Relaxed point defects in Nb9VO25 (I-4)

Each is one defect in a periodic cell, named by the atoms that it adds and removes. Nearby atoms may have rearranged, and its site needn't be the most stable one. Unless it was free, the lattice is the bulk crystal's, which may come from another functional.

One O vacancy (Nb27O74V3, charge +2), loosely relaxed in r2SCAN:
104
Lattice="0 0 -11.4544 7.895 -7.895 -5.7272 -7.895 -7.895 -5.7272" pbc="T T T"
Nb -0.007 -15.735 -19.1
Nb 1.695 -12.319 -19.074
O -0.15 -11.342 -19.101
Nb -1.817 -10.651 -19.134
O 0.778 -13.921 -19.019
O -2.761 -12.362 -19.048
O 1.8 -11.778 -17.176
O 4.468 -10.704 -17.198
O -2.4 -10.405 -17.19
Nb -4.261 -9.231 -17.198
O -6.081 -9.008 -17.19
O 0.844 -9.037 -17.201
Nb 2.754 -9.742 -17.147
O 3.495 -8.074 -17.147
Nb 0.007 -15.734 -15.282
O 0.751 -13.906 -15.311
Nb 1.67 -12.304 -15.259
O -0.155 -11.326 -15.334
Nb -1.829 -10.646 -15.308
O 2.491 -10.204 -15.261
O -3.985 -9.765 -15.327
O -1.231 -8.704 -15.301
O -7.692 -7.875 -15.28
O 3.916 -6.126 -15.275
O -2.76 -12.367 -15.245
O 1.196 -7.066 -15.217
O -2.468 -5.529 -15.246
V -0.023 -7.914 -14.359
O 1.771 -11.808 -13.363
O 4.442 -10.637 -13.391
O -2.311 -10.38 -13.383
Nb -4.461 -9.57 -13.369
O 0.768 -9.117 -13.433
O -3.448 -7.754 -13.42
O 6.045 -7.111 -13.387
O -0.812 -6.738 -13.394
Nb 4.431 -6.205 -13.388
O -4.441 -5.122 -13.368
Nb 2.725 -9.696 -13.318
O -6.055 -8.709 -13.349
O 3.399 -8.013 -13.282
Nb -2.742 -6.089 -13.328
O 2.329 -5.308 -13.331
O -1.733 -3.992 -13.344
O -0.185 -11.401 -11.487
Nb -1.878 -10.723 -11.5
O -3.919 -9.668 -11.461
O 1.107 -7.246 -11.489
O 3.859 -6.034 -11.454
Nb 1.72 -5.485 -11.486
O 0.289 -4.369 -11.463
Nb 0.035 -0.044 -11.462
O 0.927 -14.013 -11.445
O -2.84 -12.366 -11.437
Nb 1.642 -12.331 -11.441
O 2.45 -10.185 -11.444
O -1.288 -8.743 -11.378
O -2.451 -5.614 -11.442
Nb -1.656 -3.462 -11.443
O -0.848 -1.808 -11.439
V -0.109 -8.008 -10.432
Nb -4.455 -9.571 -9.56
O -6.042 -8.683 -9.581
O 3.373 -8.015 -9.572
O 6.038 -7.132 -9.56
O 2.31 -5.318 -9.603
O -4.462 -5.131 -9.576
O -1.743 -3.991 -9.556
O 1.782 -11.817 -9.541
O 4.462 -10.633 -9.544
O -2.321 -10.406 -9.545
Nb 2.758 -9.722 -9.518
O 0.753 -9.152 -9.527
O -0.812 -6.741 -9.548
Nb 4.435 -6.218 -9.549
Nb -2.774 -6.07 -9.507
O -3.436 -7.755 -9.44
Nb 1.809 -5.123 -7.659
Nb -1.676 -3.392 -7.676
O -0.809 -1.791 -7.727
O 2.491 -10.205 -7.63
O -3.982 -9.769 -7.599
O -1.224 -8.717 -7.559
O -7.695 -7.879 -7.634
O 1.146 -7.055 -7.634
O 3.911 -6.146 -7.645
O -2.458 -5.519 -7.646
O 0.16 -4.396 -7.618
O 2.812 -3.469 -7.612
V -0.013 -7.877 -6.673
O -4.409 -4.994 -5.753
O -3.546 -7.549 -5.741
O 6.118 -7.077 -5.746
O -0.854 -6.702 -5.744
Nb 4.444 -6.288 -5.746
Nb -2.692 -5.823 -5.693
O 2.306 -5.434 -5.739
O -1.774 -3.911 -5.721
O 0.077 -0.099 -5.73
Nb 1.82 -5.134 -3.864
O 0.154 -4.423 -3.875
O 2.786 -3.454 -3.826
Nb -1.641 -3.401 -3.756
O -0.79 -1.797 -3.704

One Nb vacancy (Nb26O75V3, charge -5), loosely relaxed in r2SCAN:
104
Lattice="0 0 -11.4544 7.895 -7.895 -5.7272 -7.895 -7.895 -5.7272" pbc="T T T"
O 0.863 -13.97 -19.091
Nb 1.675 -12.352 -19.089
O -2.796 -12.301 -19.063
O -0.164 -11.367 -19.125
Nb -1.826 -10.616 -19.137
O -6.1 -8.659 -17.257
O 1.757 -11.837 -17.182
O 4.439 -10.709 -17.227
O -2.311 -10.38 -17.197
Nb 2.735 -9.707 -17.155
Nb -4.507 -9.505 -17.205
O 0.823 -9.133 -17.177
O 3.493 -8.077 -17.075
Nb 1.647 -12.318 -15.264
O -0.176 -11.318 -15.32
Nb -1.844 -10.589 -15.334
O 2.481 -10.232 -15.282
O -3.923 -9.663 -15.318
O -1.193 -8.683 -15.261
O -7.698 -7.847 -15.275
O -2.505 -5.589 -15.261
O 0.734 -13.908 -15.203
O -2.764 -12.33 -15.228
O 1.184 -7.098 -15.244
O 3.92 -6.094 -15.21
V 0.018 -7.906 -14.296
O 1.756 -11.797 -13.37
O 4.442 -10.718 -13.381
O -2.29 -10.347 -13.372
Nb -4.467 -9.792 -13.371
O 0.82 -9.078 -13.396
O -6.112 -8.872 -13.365
O 3.532 -8.062 -13.353
O 6.148 -7.011 -13.361
O -0.818 -6.703 -13.379
Nb 4.485 -6.229 -13.351
O 2.293 -5.435 -13.363
O -4.428 -5.077 -13.381
O -1.753 -3.958 -13.361
Nb 2.906 -9.788 -13.35
O -3.487 -7.726 -13.347
Nb -2.754 -6.108 -13.331
O 0.741 -13.904 -11.503
O -2.76 -12.329 -11.461
Nb 1.707 -12.335 -11.457
O -0.166 -11.313 -11.47
Nb -1.823 -10.591 -11.476
O 3.912 -6.11 -11.5
Nb 1.847 -5.127 -11.464
O 0.144 -4.435 -11.46
O 2.75 -3.413 -11.492
O 2.488 -10.234 -11.444
O -3.932 -9.663 -11.423
O -1.201 -8.667 -11.42
O -7.705 -7.834 -11.446
O 1.156 -7.089 -11.428
O -2.502 -5.588 -11.445
Nb -1.671 -3.456 -11.444
O -0.826 -1.813 -11.404
V 0.003 -7.883 -10.471
O 5.967 -7.067 -9.79
O 1.768 -11.83 -9.551
O -2.309 -10.383 -9.561
O 0.801 -9.123 -9.605
O 3.461 -8.066 -9.606
Nb 7.654 -7.79 -9.573
O -0.834 -6.697 -9.55
O 2.376 -5.437 -9.621
O -4.489 -5.14 -9.568
O -1.802 -3.988 -9.566
O 4.447 -10.689 -9.514
Nb 2.767 -9.727 -9.534
Nb -4.525 -9.522 -9.548
O -6.112 -8.675 -9.488
O -3.467 -7.718 -9.519
Nb -2.755 -6.051 -9.517
Nb 4.19 -6.073 -9.487
O 2.479 -10.19 -7.638
O -3.923 -9.633 -7.646
O -1.183 -8.724 -7.616
O 7.782 -7.84 -7.635
O 1.178 -7.272 -7.644
O 4.266 -6.422 -7.623
O -2.492 -5.566 -7.637
O 0.228 -4.341 -7.605
Nb -1.359 -3.63 -7.629
O 2.975 -3.579 -7.637
O -0.921 -1.759 -7.627
Nb 0.04 -0.109 -7.634
V 0.052 -7.899 -6.688
O -0.799 -6.624 -5.785
Nb 4.253 -6.095 -5.754
O -4.468 -5.156 -5.758
Nb 7.694 -7.793 -5.702
O -3.436 -7.724 -5.729
Nb -2.663 -6.08 -5.693
O 2.387 -5.484 -5.657
O -1.837 -3.973 -5.697
O 5.99 -7.068 -5.469
Nb 1.851 -5.156 -3.858
O -0.829 -1.816 -3.858
O 0.144 -4.439 -3.849
Nb -1.644 -3.471 -3.816
O 2.747 -3.432 -3.773

One Nb vacancy (Nb26O75V3, charge -4, atomic moments summing to 0.9 μB), loosely relaxed in r2SCAN:
104
Lattice="0 0 -11.4544 7.895 -7.895 -5.7272 -7.895 -7.895 -5.7272" pbc="T T T"
O 0.856 -13.956 -19.087
O -2.786 -12.308 -19.06
Nb 1.696 -12.334 -19.088
O -0.164 -11.365 -19.126
Nb -1.814 -10.597 -19.14
O -6.098 -8.661 -17.279
O 1.762 -11.835 -17.177
O 4.44 -10.731 -17.206
O -2.316 -10.391 -17.189
Nb 2.744 -9.717 -17.15
Nb -4.511 -9.51 -17.21
O 0.835 -9.134 -17.166
O 3.51 -8.091 -17.078
Nb 1.654 -12.322 -15.262
O -0.193 -11.35 -15.298
Nb -1.855 -10.605 -15.328
O 2.501 -10.241 -15.272
O -3.953 -9.664 -15.302
O -7.689 -7.891 -15.275
O -2.502 -5.591 -15.262
O 0.763 -13.926 -15.221
O -2.816 -12.324 -15.208
O -1.188 -8.712 -15.231
O 1.177 -7.102 -15.231
O 3.898 -6.101 -15.21
V 0.03 -7.926 -14.28
O 1.779 -11.801 -13.37
O 4.533 -10.687 -13.377
O -2.372 -10.377 -13.372
Nb 2.948 -9.797 -13.351
Nb -4.519 -9.72 -13.372
O 0.858 -9.091 -13.392
O -6.088 -8.788 -13.364
O 3.536 -8.067 -13.353
Nb 7.859 -7.896 -13.377
O 6.112 -7.022 -13.376
O -0.823 -6.72 -13.369
Nb 4.431 -6.185 -13.351
O 2.306 -5.431 -13.363
O -4.429 -5.081 -13.383
O -1.76 -3.963 -13.358
O -3.503 -7.724 -13.348
Nb -2.737 -6.114 -13.328
O 0.767 -13.919 -11.489
O -2.807 -12.323 -11.472
Nb 1.713 -12.337 -11.46
O -0.182 -11.34 -11.499
Nb -1.834 -10.604 -11.486
O 2.506 -10.243 -11.453
O -7.712 -7.883 -11.458
O 3.893 -6.118 -11.499
O 0.139 -4.441 -11.464
O 2.749 -3.416 -11.484
O -3.964 -9.666 -11.44
O -1.201 -8.692 -11.441
O 1.152 -7.096 -11.446
O -2.506 -5.59 -11.441
Nb 1.844 -5.13 -11.446
Nb -1.662 -3.457 -11.441
O -0.835 -1.808 -11.415
V 0.006 -7.897 -10.491
O 5.979 -7.04 -9.799
O 1.767 -11.83 -9.556
O -2.313 -10.391 -9.568
O 0.813 -9.127 -9.615
O 3.481 -8.083 -9.601
Nb 7.664 -7.789 -9.585
O -0.83 -6.717 -9.567
O 2.366 -5.455 -9.616
O 4.444 -10.716 -9.536
Nb 2.771 -9.736 -9.538
Nb -4.533 -9.526 -9.546
O -6.117 -8.68 -9.477
O -3.467 -7.721 -9.516
Nb -2.749 -6.056 -9.512
Nb 4.19 -6.095 -9.49
O -4.471 -5.13 -9.548
O -1.755 -3.993 -9.547
O 2.488 -10.204 -7.638
O -3.918 -9.643 -7.647
O -1.182 -8.724 -7.605
O 7.77 -7.845 -7.64
O 1.174 -7.267 -7.64
O 4.238 -6.404 -7.621
O -2.43 -5.553 -7.637
O 0.373 -4.186 -7.601
Nb -1.324 -3.602 -7.627
O 2.664 -3.513 -7.64
O -0.853 -1.768 -7.638
V 0.06 -7.899 -6.674
O -0.792 -6.629 -5.774
O -4.451 -5.148 -5.775
Nb 7.705 -7.793 -5.717
O -3.429 -7.728 -5.725
Nb -2.66 -6.082 -5.692
Nb 4.252 -6.115 -5.747
O 2.376 -5.497 -5.661
O -1.789 -3.975 -5.714
O 6.004 -7.045 -5.464
Nb 1.845 -5.158 -3.875
O 0.139 -4.44 -3.841
Nb -1.64 -3.471 -3.812
O 2.747 -3.434 -3.779
O -0.844 -1.81 -3.84

One V vacancy (Nb27O75V2, charge -5), relaxed in r2SCAN:
104
Lattice="0 0 -11.4544 7.895 -7.895 -5.7272 -7.895 -7.895 -5.7272" pbc="T T T"
O 0.791 -13.945 -19.095
O -2.739 -12.346 -19.055
Nb 1.719 -12.325 -19.085
O -0.152 -11.355 -19.083
Nb -1.798 -10.6 -19.118
O 1.791 -11.84 -17.188
O 4.474 -10.687 -17.161
O -2.327 -10.387 -17.183
Nb -4.485 -9.704 -17.184
Nb 2.809 -9.723 -17.178
O 0.812 -9.085 -17.198
O -6.078 -8.709 -17.191
O 3.478 -8.056 -17.184
O 0.815 -13.974 -15.27
O -2.792 -12.369 -15.289
Nb 1.812 -12.381 -15.272
O -0.16 -11.373 -15.273
Nb -1.827 -10.704 -15.279
O 2.492 -10.224 -15.273
O -3.945 -9.684 -15.268
O -1.186 -8.707 -15.252
O 1.188 -7.085 -15.252
O 3.944 -6.105 -15.267
O -2.49 -5.566 -15.274
V 0.002 -7.897 -14.335
O 1.819 -11.821 -13.364
O 4.453 -10.635 -13.399
O -2.346 -10.398 -13.388
Nb -4.428 -9.612 -13.371
O 0.788 -9.126 -13.425
O -6.047 -8.684 -13.36
O 3.461 -8.048 -13.374
Nb -7.892 -7.894 -13.365
O -3.456 -7.742 -13.377
O 6.052 -7.101 -13.364
O -0.785 -6.667 -13.425
Nb 4.431 -6.179 -13.37
O 2.347 -5.392 -13.386
O -4.452 -5.158 -13.402
O -1.817 -3.97 -13.364
Nb 2.707 -9.695 -13.339
Nb -2.703 -6.096 -13.34
Nb 1.61 -12.287 -11.459
O -0.094 -11.289 -11.498
Nb -1.705 -10.302 -11.462
O 2.506 -10.204 -11.474
O -3.915 -9.671 -11.458
O -1.323 -8.6 -11.514
O 7.889 -7.898 -11.46
O 1.33 -7.192 -11.512
O 3.919 -6.119 -11.457
O -2.506 -5.586 -11.476
Nb 1.707 -5.488 -11.459
O 0.094 -4.504 -11.492
Nb -1.608 -3.502 -11.462
O 2.743 -3.477 -11.452
O -0.802 -1.837 -11.458
O 0.804 -13.954 -11.449
O -2.743 -12.313 -11.446
O 4.42 -10.635 -9.551
O -6.056 -8.698 -9.55
O -4.417 -5.154 -9.553
O 1.779 -11.812 -9.544
O -2.307 -10.4 -9.527
Nb 2.406 -9.601 -9.541
Nb -4.389 -9.502 -9.541
O 0.702 -9.227 -9.487
O 3.389 -7.987 -9.503
Nb -7.893 -7.895 -9.545
O -3.386 -7.802 -9.51
O 6.058 -7.092 -9.548
O -0.699 -6.561 -9.493
Nb 4.393 -6.287 -9.54
Nb -2.403 -6.187 -9.542
O 2.309 -5.388 -9.526
O -1.777 -3.976 -9.544
O -0.003 -0.008 -9.543
Nb 1.8 -5.191 -7.661
O 2.503 -10.241 -7.613
O -3.923 -9.711 -7.638
O -1.227 -8.68 -7.573
O 7.893 -7.894 -7.638
O 1.226 -7.109 -7.573
O 3.924 -6.077 -7.636
O -2.499 -5.55 -7.614
O 0.154 -4.437 -7.625
Nb -1.714 -3.464 -7.632
O 2.738 -3.442 -7.6
O -0.789 -1.846 -7.639
V 0 -7.896 -6.658
Nb -7.895 -7.894 -5.731
O -3.475 -7.734 -5.733
O 6.079 -7.078 -5.733
O -0.809 -6.707 -5.743
Nb -2.807 -6.067 -5.725
Nb 4.486 -6.085 -5.727
O 2.328 -5.404 -5.727
O -4.472 -5.104 -5.712
O -1.787 -3.95 -5.733
Nb 1.829 -5.086 -3.821
O 0.162 -4.419 -3.811
Nb -1.809 -3.408 -3.819
O 2.792 -3.42 -3.839
O -0.811 -1.817 -3.812

One V vacancy (Nb27O75V2, charge -4, atomic moments summing to 0.8 μB), loosely relaxed in r2SCAN:
104
Lattice="0 0 -11.4544 7.895 -7.895 -5.7272 -7.895 -7.895 -5.7272" pbc="T T T"
O 0.024 -15.756 -20.994
O 0.774 -13.93 -19.082
Nb 1.709 -12.319 -19.103
O -0.158 -11.353 -19.077
Nb -1.8 -10.609 -19.103
O -2.734 -12.359 -19.031
O 1.819 -11.837 -17.206
O 4.474 -10.676 -17.208
O -2.336 -10.402 -17.171
Nb -4.475 -9.693 -17.166
Nb 2.822 -9.739 -17.2
O 0.814 -9.086 -17.187
O -6.055 -8.67 -17.19
O 3.477 -8.054 -17.17
O 0.776 -13.958 -15.289
Nb 1.805 -12.386 -15.289
O -0.158 -11.361 -15.301
Nb -1.823 -10.705 -15.281
O 2.503 -10.231 -15.286
O -1.201 -8.71 -15.259
O 3.952 -6.091 -15.264
O -2.478 -5.557 -15.28
O -2.787 -12.37 -15.224
O -3.937 -9.681 -15.24
O 1.186 -7.074 -15.24
V -0.003 -7.898 -14.346
O -0.008 -15.748 -13.359
O 1.81 -11.827 -13.374
O 4.455 -10.621 -13.39
Nb 2.695 -9.695 -13.358
Nb -4.442 -9.592 -13.351
O 0.774 -9.129 -13.43
O 3.439 -8.044 -13.372
Nb 7.881 -7.885 -13.361
O 6.035 -7.12 -13.358
O -0.801 -6.692 -13.411
Nb 4.423 -6.182 -13.362
O 2.348 -5.375 -13.382
O -4.461 -5.161 -13.441
O -1.829 -3.961 -13.366
O -2.295 -10.357 -13.34
O -6.043 -8.663 -13.341
O -3.427 -7.74 -13.329
Nb -2.709 -6.075 -13.338
O 0.804 -13.934 -11.454
O -2.756 -12.319 -11.469
Nb 1.723 -12.333 -11.472
O -0.13 -11.346 -11.503
Nb -1.722 -10.521 -11.451
O 2.486 -10.227 -11.493
O 7.882 -7.899 -11.457
O 1.312 -7.186 -11.52
O -2.505 -5.578 -11.474
Nb 1.716 -5.486 -11.457
O 0.096 -4.492 -11.502
Nb -1.587 -3.501 -11.464
O -3.873 -9.653 -11.443
O -1.266 -8.624 -11.404
O 3.903 -6.102 -11.446
O 2.726 -3.449 -11.433
O -0.787 -1.827 -11.446
O 0.611 -9.225 -9.682
O 1.76 -11.802 -9.564
O 4.4 -10.597 -9.568
Nb 2.326 -9.585 -9.572
O 6.028 -7.123 -9.557
O -4.434 -5.182 -9.55
O -1.8 -3.967 -9.552
O -2.308 -10.462 -9.529
Nb -4.389 -9.482 -9.531
O -6.05 -8.67 -9.545
O 3.323 -7.978 -9.522
Nb 7.892 -7.892 -9.542
O -3.359 -7.806 -9.493
O -0.683 -6.545 -9.508
Nb 4.381 -6.298 -9.533
Nb -2.399 -6.176 -9.535
O 2.306 -5.369 -9.516
Nb 1.802 -5.183 -7.651
O -0.772 -1.845 -7.666
O 2.432 -10.202 -7.644
O -3.918 -9.713 -7.631
O -1.2 -8.696 -7.584
O 1.243 -7.127 -7.596
O 3.915 -6.106 -7.624
O -2.476 -5.547 -7.609
O 0.154 -4.436 -7.629
Nb -1.717 -3.451 -7.629
O 2.752 -3.433 -7.564
V 0.031 -7.911 -6.669
Nb -7.878 -7.896 -5.727
O -3.418 -7.745 -5.721
O 6.071 -7.083 -5.714
O -0.759 -6.699 -5.744
Nb -2.706 -6.1 -5.715
Nb 4.468 -6.138 -5.721
O 2.32 -5.416 -5.722
O -4.435 -5.145 -5.721
O -1.787 -3.934 -5.734
O 2.783 -3.402 -3.853
Nb 1.82 -5.062 -3.82
O 0.154 -4.407 -3.81
Nb -1.836 -3.385 -3.82
O -0.81 -1.811 -3.789

One interstitial O atom (Nb27O76V3, charge -2), loosely relaxed in r2SCAN:
106
Lattice="0 0 -11.4544 7.895 -7.895 -5.7272 -7.895 -7.895 -5.7272" pbc="T T T"
O 0.757 -13.921 -19.091
O -2.753 -12.319 -19.058
Nb 1.66 -12.321 -19.093
O -0.16 -11.307 -19.13
O 1.738 -11.802 -17.189
O 4.398 -10.81 -17.212
O -2.309 -10.352 -17.196
Nb 2.788 -9.736 -17.154
Nb -4.44 -9.583 -17.193
O 0.935 -8.927 -17.24
O -6.048 -8.707 -17.209
O 3.741 -8.203 -17.115
O -2.735 -12.31 -15.284
Nb 1.649 -12.321 -15.27
O -0.157 -11.286 -15.301
Nb -1.812 -10.547 -15.306
O 2.488 -10.213 -15.274
O -3.899 -9.607 -15.283
O -1.147 -8.648 -15.286
O 3.856 -6.024 -15.298
O -2.49 -5.595 -15.27
O 0.74 -13.916 -15.248
O -7.742 -7.907 -15.234
O 1.148 -6.934 -15.2
V 0.028 -7.825 -14.31
O 1.77 -11.8 -13.368
O 4.455 -10.707 -13.379
O -2.294 -10.352 -13.377
Nb -4.497 -9.551 -13.376
O 0.864 -9.032 -13.426
O 3.511 -8.053 -13.375
O 6.001 -7.053 -13.413
Nb 4.302 -6.108 -13.397
O -4.487 -5.139 -13.393
Nb 2.793 -9.716 -13.341
O -6.114 -8.752 -13.344
Nb 7.749 -7.829 -13.291
O -3.486 -7.736 -13.337
O -0.847 -6.703 -13.348
Nb -2.763 -6.073 -13.334
O 2.329 -5.389 -13.328
O -1.901 -3.957 -13.347
Nb 1.677 -12.324 -11.454
O -0.182 -11.385 -11.493
Nb -1.843 -10.647 -11.497
O 2.479 -10.185 -11.461
O -3.954 -9.689 -11.459
O 3.91 -6.113 -11.457
O -2.506 -5.601 -11.453
Nb 1.81 -5.157 -11.464
O 0.134 -4.421 -11.465
O 0.852 -13.959 -11.446
O -2.821 -12.334 -11.426
O -1.159 -8.733 -11.439
O -7.802 -7.852 -11.433
O 1.179 -7.092 -11.414
Nb -1.689 -3.471 -11.446
O 2.788 -3.431 -11.437
O -0.87 -1.805 -11.433
Nb -0.005 -0.008 -11.373
V 0.007 -7.916 -10.482
O 1.768 -11.81 -9.557
O 4.451 -10.714 -9.591
O -2.297 -10.352 -9.559
Nb -4.49 -9.54 -9.551
O 0.826 -9.103 -9.568
O -0.871 -6.735 -9.593
O -4.498 -5.141 -9.585
O -1.903 -3.963 -9.566
Nb 2.808 -9.722 -9.524
O -6.11 -8.733 -9.543
O 3.487 -8.047 -9.51
Nb 7.766 -7.844 -9.477
O -3.491 -7.73 -9.544
O 6.006 -7.071 -9.535
Nb -2.768 -6.066 -9.52
Nb 4.344 -6.101 -9.539
O 2.354 -5.377 -9.543
O 0.086 -4.436 -8.021
O 1.121 -6.98 -7.772
O 2.918 -3.489 -7.753
Nb -1.82 -10.581 -7.685
O 2.497 -10.208 -7.64
O -3.895 -9.624 -7.644
O -1.157 -8.676 -7.591
O -7.809 -7.89 -7.616
O 3.967 -6.086 -7.617
O -2.508 -5.575 -7.64
Nb -1.624 -3.475 -7.635
O -0.852 -1.801 -7.617
Nb 1.758 -4.998 -7.435
V 0.052 -7.799 -6.737
O -0.767 -6.611 -5.805
O 2.375 -6.007 -5.781
O -4.426 -5.077 -5.755
O 1.213 -3.991 -5.758
O -3.438 -7.717 -5.724
O 6.141 -7.037 -5.676
Nb 4.442 -6.239 -5.733
Nb -2.743 -6.058 -5.702
O -1.706 -3.98 -5.73
Nb 1.752 -4.962 -4.158
Nb -1.61 -3.488 -3.799
O -0.848 -1.807 -3.82
O 2.881 -3.468 -3.696
O 0.078 -4.446 -3.48

One interstitial O atom (Nb27O76V3, charge -1, atomic moments summing to 0.8 μB), loosely relaxed in r2SCAN:
106
Lattice="0 0 -11.4544 7.895 -7.895 -5.7272 -7.895 -7.895 -5.7272" pbc="T T T"
O 0.765 -13.931 -19.084
O -2.762 -12.32 -19.056
Nb 1.66 -12.324 -19.091
O -0.159 -11.317 -19.127
O 1.747 -11.802 -17.19
O 4.409 -10.774 -17.226
O -2.309 -10.356 -17.194
Nb 2.774 -9.727 -17.152
Nb -4.436 -9.581 -17.195
O 0.896 -8.964 -17.227
O -6.039 -8.696 -17.206
O 3.66 -8.158 -17.13
Nb -7.888 -7.898 -17.098
O 0.755 -13.928 -15.254
O -2.75 -12.318 -15.277
Nb 1.655 -12.323 -15.269
O -0.159 -11.303 -15.306
Nb -1.814 -10.567 -15.307
O 2.48 -10.206 -15.272
O -3.915 -9.646 -15.276
O -1.162 -8.656 -15.284
O 3.904 -6.073 -15.284
O -2.497 -5.587 -15.277
O -7.755 -7.921 -15.232
O 1.185 -6.995 -15.198
V 0.015 -7.845 -14.312
O 1.769 -11.805 -13.369
O 4.426 -10.697 -13.38
O -2.292 -10.355 -13.376
Nb -4.476 -9.538 -13.373
O 0.822 -9.059 -13.406
O -6.098 -8.743 -13.357
O 6.017 -7.06 -13.37
O -0.835 -6.695 -13.37
Nb 4.349 -6.133 -13.386
O 2.311 -5.366 -13.371
O -4.476 -5.127 -13.393
O -1.85 -3.967 -13.362
Nb 2.749 -9.701 -13.336
O 3.478 -8.046 -13.35
Nb 7.788 -7.845 -13.282
O -3.475 -7.735 -13.349
Nb -2.761 -6.065 -13.341
Nb 1.681 -12.328 -11.453
O -0.168 -11.365 -11.493
Nb -1.829 -10.639 -11.496
O 2.47 -10.191 -11.457
O -3.938 -9.671 -11.459
O 3.877 -6.098 -11.459
O -2.497 -5.594 -11.46
Nb 1.813 -5.149 -11.482
O 0.141 -4.425 -11.471
Nb -1.688 -3.459 -11.456
O 0.831 -13.953 -11.445
O -2.797 -12.336 -11.431
O -1.178 -8.709 -11.443
O -7.778 -7.897 -11.429
O 1.179 -7.082 -11.422
O 2.785 -3.434 -11.444
O -0.849 -1.812 -11.437
V -0.005 -7.899 -10.493
O 1.766 -11.811 -9.554
O 4.428 -10.703 -9.594
O -2.289 -10.354 -9.56
Nb -4.476 -9.535 -9.554
O 0.804 -9.096 -9.573
O 6.013 -7.074 -9.561
O -0.854 -6.717 -9.587
O -4.486 -5.129 -9.593
O -1.871 -3.964 -9.569
Nb 2.756 -9.704 -9.52
O -6.103 -8.745 -9.531
O 3.465 -8.044 -9.525
Nb 7.788 -7.848 -9.472
O -3.484 -7.73 -9.541
Nb -2.766 -6.062 -9.526
Nb 4.362 -6.125 -9.541
O 2.333 -5.36 -9.528
O 0.075 -4.459 -7.909
Nb -1.818 -10.588 -7.685
O 1.162 -7.022 -7.732
O 2.899 -3.493 -7.661
O 2.483 -10.203 -7.641
O -3.902 -9.643 -7.648
O -1.169 -8.674 -7.593
O -7.809 -7.909 -7.617
O 3.964 -6.111 -7.626
O -2.512 -5.575 -7.645
Nb -1.682 -3.451 -7.645
O -0.856 -1.805 -7.63
Nb 1.768 -5.038 -7.531
V 0.042 -7.819 -6.723
O -0.759 -6.613 -5.797
O 2.378 -5.839 -5.758
O -4.431 -5.091 -5.758
O -3.426 -7.729 -5.715
O 6.127 -7.062 -5.694
Nb 4.458 -6.23 -5.736
Nb -2.74 -6.065 -5.707
O -1.727 -3.971 -5.74
O 1.283 -3.813 -5.736
Nb 1.789 -5.027 -4.016
Nb -1.673 -3.457 -3.811
O 2.9 -3.486 -3.753
O -0.852 -1.811 -3.815
O 0.079 -4.47 -3.634

One interstitial Nb atom (Nb28O75V3, charge +5), loosely relaxed in r2SCAN:
106
Lattice="0 0 -11.4544 7.895 -7.895 -5.7272 -7.895 -7.895 -5.7272" pbc="T T T"
O 0.752 -13.919 -19.177
O -0.131 -11.346 -19.164
Nb -0.056 -15.608 -19.148
Nb 1.732 -12.266 -19.083
Nb -1.786 -10.658 -19.114
O -2.698 -12.393 -19.04
O 1.76 -11.822 -17.182
O 4.404 -10.722 -17.221
O -2.334 -10.389 -17.197
Nb -4.462 -9.603 -17.194
O 0.813 -9.075 -17.228
O -6.035 -8.677 -17.207
Nb 2.753 -9.699 -17.141
O 3.495 -8.049 -17.137
O -2.697 -12.401 -15.282
O -0.13 -11.347 -15.296
Nb -1.788 -10.67 -15.337
O 2.498 -10.229 -15.257
O 3.923 -6.022 -15.283
O -2.493 -5.526 -15.273
Nb -0.055 -15.621 -15.21
O 0.759 -13.929 -15.151
Nb 1.737 -12.278 -15.242
O -4.065 -9.81 -15.23
O -1.223 -8.735 -15.22
O 1.201 -7.102 -15.237
V -0.008 -7.933 -14.314
O -3.522 -7.727 -13.466
O -2.403 -10.439 -13.39
O 4.609 -10.443 -13.433
Nb -4.321 -9.495 -13.371
O 0.818 -9.102 -13.384
O 3.369 -7.979 -13.355
O 6.005 -7.214 -13.443
O -0.837 -6.756 -13.385
Nb 4.397 -6.194 -13.386
O 2.355 -5.259 -13.416
O -4.461 -5.16 -13.372
O -1.783 -3.996 -13.375
O 1.86 -11.806 -13.344
Nb 2.771 -9.685 -13.313
Nb -2.721 -6.045 -13.331
O -6.029 -8.614 -12.863
O -0.118 -11.366 -11.503
Nb -1.792 -10.68 -11.501
O -3.779 -9.599 -11.466
O 3.894 -6.114 -11.46
Nb 1.792 -5.134 -11.491
O 0.131 -4.444 -11.479
O 0.782 -14.001 -11.427
Nb 1.686 -12.372 -11.436
O -2.771 -12.338 -11.415
O 2.582 -10.217 -11.444
O -1.162 -8.743 -11.447
O 1.196 -7.055 -11.404
O -2.492 -5.618 -11.449
Nb -1.711 -3.456 -11.44
O 2.77 -3.457 -11.439
O -0.864 -1.842 -11.433
Nb 0.006 -0.038 -11.448
V 0.006 -7.918 -10.511
O -6.025 -8.602 -10.078
O 1.858 -11.807 -9.562
O -2.392 -10.411 -9.55
Nb -4.324 -9.514 -9.563
O 0.822 -9.103 -9.586
O -0.863 -6.769 -9.559
Nb 4.394 -6.199 -9.568
O -4.46 -5.147 -9.606
O 4.61 -10.456 -9.516
Nb 2.765 -9.685 -9.52
O 3.38 -7.986 -9.472
O 6.011 -7.213 -9.508
Nb -2.721 -6.063 -9.502
O 2.367 -5.261 -9.517
O -1.804 -3.989 -9.535
O 0.108 -0.311 -9.5
O -3.558 -7.72 -9.417
O -4.06 -9.825 -7.697
Nb 1.79 -5.183 -7.651
O 0.091 -4.592 -7.716
O 2.494 -10.232 -7.639
O -1.221 -8.725 -7.624
O 1.204 -7.07 -7.642
O 3.931 -6.014 -7.631
O -2.506 -5.523 -7.624
Nb -1.678 -3.497 -7.608
O -0.401 -2.089 -7.165
O 2.255 -3.139 -7.083
V -0.007 -7.907 -6.717
O 6.11 -7.091 -5.752
O -0.808 -6.731 -5.777
O -4.456 -5.198 -5.757
O -3.414 -7.816 -5.696
Nb 4.459 -6.227 -5.75
Nb -2.759 -6.123 -5.69
O 2.319 -5.484 -5.736
O -1.829 -4.026 -5.728
Nb 1.084 -2.02 -5.727
O -0.069 -0.114 -5.733
O 2.26 -3.125 -4.361
O -0.395 -2.083 -4.268
Nb 1.783 -5.223 -3.872
O 0.095 -4.608 -3.834
Nb -1.675 -3.499 -3.828
O 0.084 -0.316 -1.952
